Relaxed crystal structures

Ho2CuGe4O12 (P-1), relaxed in PBE:
{"group": "P-1", "cell": {"a": 4.998, "b": 7.268, "c": 8, "alpha": 66.29, "beta": 86.79, "gamma": 76.65}, "sites": [["Ho", "2i", 0.0461, 0.7698, 0.4507], ["Cu", "1a", 0, 0, 0], ["Ge", "2i", 0.4166, 0.3838, 0.7962], ["Ge", "2i", 0.4602, 0.1682, 0.2263], ["O", "2i", 0.2014, 0.4251, 0.6133], ["O", "2i", 0.2246, 0.0665, 0.39], ["O", "2i", 0.2461, 0.0068, 0.7962], ["O", "2i", 0.2594, 0.7793, 0.1941], ["O", "2i", 0.2676, 0.3146, 0.0134], ["O", "2i", 0.4181, 0.6577, 0.7031]]}

LiCuMn3O12 (P1), relaxed in PBE:
{"group": "P1", "cell": {"a": 6.55, "b": 8.489, "c": 5.734, "alpha": 84.46, "beta": 87.5, "gamma": 71.33}, "sites": [["Cu", "1a", 0.178, 0.182, 0.178], ["Li", "1a", 0.8438, 0.827, 0.7645], ["Mn", "1a", 0.3203, 0.8158, -0.0575], ["Mn", "1a", -0.0021, 0.4129, 0.6137], ["Mn", "1a", 0.717, 0.0807, 0.2416], ["O", "1a", 0.2777, 0.9491, 0.1481], ["O", "1a", 0.1481, 0.2812, 0.8082], ["O", "1a", 0.8761, 0.1952, 0.1859], ["O", "1a", 0.1327, 0.8825, 0.7513], ["O", "1a", 0.7651, 0.3936, 0.6269], ["O", "1a", 0.7967, 0.9213, 0.0942], ["O", "1a", 0.5488, 0.7974, 0.8157], ["O", "1a", 0.9828, 0.5999, 0.6597], ["O", "1a", 0.7222, 1.0197, 0.5142], ["O", "1a", 0.3192, 0.6416, 0.0668], ["O", "1a", 0.1038, 0.3762, 0.3485], ["O", "1a", 0.4725, 0.1937, 0.1662]]}

LiMgMn3O12 (R3), no spin, relaxed in PBE:
{"group": "R3", "cell": {"a": 8.779, "c": 13.276}, "sites": [["Li", "3a", 0, 0, 0], ["Mg", "3a", 0, 0, 0.3986], ["Mn", "9b", 0.0138, 0.2907, 0.2058], ["O", "9b", 0.0654, 0.2125, 0.3024], ["O", "9b", 0.1411, 0.4548, 0.5733], ["O", "9b", 0.1913, 0.4478, 0.7881], ["O", "9b", 0.1926, 0.4543, 0.1613]]}

LiCuMn2O8(O2) (P1), relaxed in PBE:
{"group": "P1", "cell": {"a": 5.574, "b": 5.94, "c": 9.201, "alpha": 105.43, "beta": 84.12, "gamma": 95.88}, "sites": [["Li", "1a", 0, 0, 0], ["Cu", "1a", 0.6198, 0.3535, 0.5643], ["Mn", "1a", 0.4564, 0.043, 0.2272], ["Mn", "1a", 0.0846, 0.4112, 0.7783], ["O", "1a", 0.2639, 0.1129, 0.1306], ["O", "1a", 0.6994, 0.9707, 0.1209], ["O", "1a", 0.5235, 0.2712, 0.3688], ["O", "1a", 0.3449, 0.8294, 0.2918], ["O", "1a", -0.0107, 0.233, 0.8797], ["O", "1a", 0.0598, 0.6785, 0.8729], ["O", "1a", 0.3692, 0.373, 0.7189], ["O", "1a", 0.9247, 0.3549, 0.6301], ["O", "1a", 0.8244, 0.8158, 0.4707], ["O", "1a", 0.687, 0.7612, 0.5705]]}

CuMn2B3O12 (C2), relaxed in PBE:
{"group": "C2", "cell": {"a": 12.501, "b": 4.607, "c": 9.638, "beta": 103.89}, "sites": [["Cu", "2a", 0, 0, 0], ["Mn", "4c", 0.066, 0.4782, 0.8018], ["B", "2b", 0, 0.3544, 0.5], ["B", "4c", 0.1997, 0.2759, 0.4999], ["O", "4c", 0.0227, 0.5639, 0.6293], ["O", "4c", 0.0289, 0.2764, 0.1552], ["O", "4c", 0.0844, 0.7649, 0.9039], ["O", "4c", 0.0948, 0.1862, 0.4993], ["O", "4c", 0.1767, 0.2993, 0.8252], ["O", "4c", 0.2194, 0.5729, 0.5002]]}

CuMnB2O8 (C2), relaxed in PBE:
{"group": "C2", "cell": {"a": 14.323, "b": 4.441, "c": 6.292, "beta": 92.45}, "sites": [["Cu", "2a", 0, 0, 0], ["Mn", "2b", 0, 0.8728, 0.5], ["B", "4c", 0.2066, 0.0137, -0.0041], ["O", "4c", 0.1207, -0.115, -0.0148], ["O", "4c", 0.2168, 0.3226, 0.0042], ["O", "4c", 1.0134, 0.0914, 0.2892], ["O", "4c", 0.9111, 0.6671, 0.4604]]}
